Relaxed point defects in TaNi5 (F-43m)

Each is one defect in a periodic cell, named by the atoms that it adds and removes. Nearby atoms may have rearranged, and its site needn't be the most stable one. Unless it was free, the lattice is the bulk crystal's, which may come from another functional.

One Ta vacancy (Ni80Ta15, net moment 10.5 μB), relaxed in r2SCAN:
95
Lattice="-6.5195 6.5195 -6.5195 6.5195 6.5195 -6.5195 6.5195 -6.5195 -6.5195" pbc="T T T"
Ni 4.065 4.065 -15.481
Ni 5.707 5.707 -15.5
Ni 5.71 4.072 -13.85
Ni 4.072 5.71 -13.85
Ni 7.331 2.448 -13.848
Ni 2.448 7.331 -13.848
Ta 3.261 3.261 -13.033
Ni 4.058 0.813 -12.226
Ni 10.599 0.808 -12.231
Ni 5.708 2.448 -12.23
Ni 0.813 4.058 -12.226
Ni 7.329 4.072 -12.228
Ni 2.448 5.708 -12.23
Ni 4.072 7.329 -12.228
Ni 0.808 10.599 -12.231
Ni 8.162 1.629 -11.41
Ni 1.672 1.672 -11.367
Ni 4.89 4.89 -11.397
Ni 1.629 8.162 -11.41
Ni 0.808 -0.808 -10.599
Ni 7.331 -0.809 -10.591
Ni -0.808 0.808 -10.599
Ni 5.708 0.809 -10.591
Ni 4.077 2.455 -10.584
Ni 2.455 4.077 -10.584
Ni 0.809 5.708 -10.591
Ni -0.809 7.331 -10.591
Ta 3.261 0.006 -9.778
Ta 9.778 -0.006 -9.778
Ta 0.006 3.261 -9.778
Ta 6.525 3.259 -9.78
Ta 3.259 6.525 -9.78
Ta -0.006 9.778 -9.778
Ni 4.065 -2.442 -8.974
Ni 5.71 -0.811 -8.967
Ni 0.813 0.813 -8.98
Ni 7.329 0.811 -8.967
Ni 8.974 2.442 -8.974
Ni 2.455 2.455 -8.962
Ni -2.442 4.065 -8.974
Ni 4.078 4.078 -8.961
Ni -0.811 5.71 -8.967
Ni 5.711 5.711 -8.959
Ni 0.811 7.329 -8.967
Ni 2.442 8.974 -8.974
Ni 1.629 -1.629 -8.162
Ni -1.629 1.629 -8.162
Ni 8.149 -1.642 -8.149
Ni 4.89 1.642 -8.149
Ni 1.642 4.89 -8.149
Ni -1.642 8.149 -8.149
Ni 7.328 -4.08 -7.328
Ni 5.707 -2.461 -7.332
Ni 4.072 -0.811 -7.329
Ni 2.448 0.809 -7.331
Ni 0.809 2.448 -7.331
Ni 7.332 2.461 -7.332
Ni -0.811 4.072 -7.329
Ni 5.711 4.08 -7.328
Ni -2.461 5.707 -7.332
Ni 4.08 5.711 -7.328
Ni -4.08 7.328 -7.328
Ni 2.461 7.332 -7.332
Ta 3.259 -3.259 -6.525
Ta 0 0 -6.519
Ta 6.519 0 -6.519
Ta -3.259 3.259 -6.525
Ta 3.259 3.259 -6.514
Ta 0 6.519 -6.519
Ni 5.711 -4.08 -5.711
Ni 2.448 -0.809 -5.708
Ni 4.072 0.811 -5.71
Ni -0.809 2.448 -5.708
Ni 5.707 2.461 -5.707
Ni 0.811 4.072 -5.71
Ni -4.08 5.711 -5.711
Ni 2.461 5.707 -5.707
Ni 4.89 -1.642 -4.89
Ni 1.629 1.629 -4.877
Ni -1.642 4.89 -4.89
Ni 4.847 4.847 -4.847
Ni 4.078 -4.078 -4.078
Ni 2.455 -2.455 -4.077
Ni 0.813 -0.813 -4.058
Ni -0.813 0.813 -4.058
Ni 4.065 2.442 -4.065
Ni -2.455 2.455 -4.077
Ni -4.078 4.078 -4.078
Ni 2.442 4.065 -4.065
Ta 3.261 -0.006 -3.261
Ta -0.006 3.261 -3.261
Ni 0.808 0.808 -2.44
Ni 2.441 2.441 -2.441
Ni 1.672 -1.672 -1.672
Ni -1.672 1.672 -1.672

One Ni vacancy (Ni79Ta16, net moment 8.5 μB), relaxed in r2SCAN:
95
Lattice="-6.5195 6.5195 -6.5195 6.5195 6.5195 -6.5195 6.5195 -6.5195 -6.5195" pbc="T T T"
Ni 8.962 2.458 -15.49
Ni 4.071 4.071 -15.485
Ni 5.734 5.734 -15.479
Ni 2.458 8.962 -15.49
Ni 4.882 1.636 -14.658
Ni 1.636 4.882 -14.658
Ni 5.716 4.076 -13.856
Ni 4.076 5.716 -13.856
Ni 2.441 0.81 -13.844
Ni 0.81 2.441 -13.844
Ni 7.329 2.448 -13.848
Ni 2.448 7.329 -13.848
Ta 6.509 0.01 -13.029
Ta 3.27 3.27 -13.021
Ta 0.01 6.509 -13.029
Ni 10.621 0.759 -12.28
Ni 0.759 10.621 -12.28
Ni 2.441 -0.805 -12.229
Ni 4.029 0.865 -12.173
Ni -0.805 2.441 -12.229
Ni 5.705 2.461 -12.222
Ni 0.865 4.029 -12.173
Ni 7.339 4.072 -12.239
Ni 2.461 5.705 -12.222
Ni 4.072 7.339 -12.239
Ni 4.913 4.913 -11.45
Ni 4.882 -1.619 -11.403
Ni 1.635 1.635 -11.404
Ni 8.153 1.625 -11.413
Ni -1.619 4.882 -11.403
Ni 1.625 8.153 -11.413
Ni 8.962 -2.451 -10.581
Ni 0.81 -0.805 -10.598
Ni 7.329 -0.809 -10.591
Ni -0.805 0.81 -10.598
Ni 5.705 0.817 -10.578
Ni 10.585 2.428 -10.611
Ni 0.817 5.705 -10.578
Ni 7.322 5.7 -10.592
Ni -0.809 7.329 -10.591
Ni 5.7 7.322 -10.592
Ni -2.451 8.962 -10.581
Ni 2.428 10.585 -10.611
Ni 4.159 2.564 -10.475
Ni 2.564 4.159 -10.475
Ta 3.27 0.018 -9.769
Ta 9.786 -0.006 -9.785
Ta 6.566 3.24 -9.799
Ta 0.018 3.27 -9.769
Ta 3.24 6.566 -9.799
Ta -0.006 9.786 -9.785
Ni 5.599 5.599 -9.058
Ni 4.071 -2.446 -8.968
Ni 5.716 -0.817 -8.963
Ni 7.339 0.8 -8.967
Ni 0.865 0.865 -9.01
Ni -2.446 4.071 -8.968
Ni -0.817 5.716 -8.963
Ni 0.8 7.339 -8.967
Ni 2.564 2.564 -8.88
Ni 1.636 -1.619 -8.157
Ni -1.619 1.636 -8.157
Ni 8.119 4.882 -8.157
Ni 4.882 8.119 -8.157
Ni 4.913 1.589 -8.126
Ni 1.589 4.913 -8.126
Ni 5.599 3.981 -7.44
Ni 3.981 5.599 -7.44
Ni 5.734 -2.44 -7.305
Ni 4.076 -0.817 -7.323
Ni 2.461 0.817 -7.334
Ni 7.322 2.447 -7.339
Ni 0.817 2.461 -7.334
Ni -0.817 4.076 -7.323
Ni -2.44 5.734 -7.305
Ni 2.447 7.322 -7.339
Ta 3.266 -3.266 -6.525
Ta 0.01 0.01 -6.53
Ta 3.24 3.24 -6.473
Ta -3.266 3.266 -6.525
Ta 6.494 6.494 -6.545
Ni 2.448 -0.809 -5.71
Ni 4.072 0.8 -5.7
Ni -0.809 2.448 -5.71
Ni 5.7 2.447 -5.717
Ni 0.8 4.072 -5.7
Ni 2.447 5.7 -5.717
Ni 1.625 1.625 -4.886
Ni 4.882 4.882 -4.92
Ni 2.458 -2.451 -4.077
Ni -2.451 2.458 -4.077
Ta 3.254 -0.006 -3.253
Ta -0.006 3.254 -3.253
Ni 2.428 2.428 -2.454
Ni 0.759 0.759 -2.418
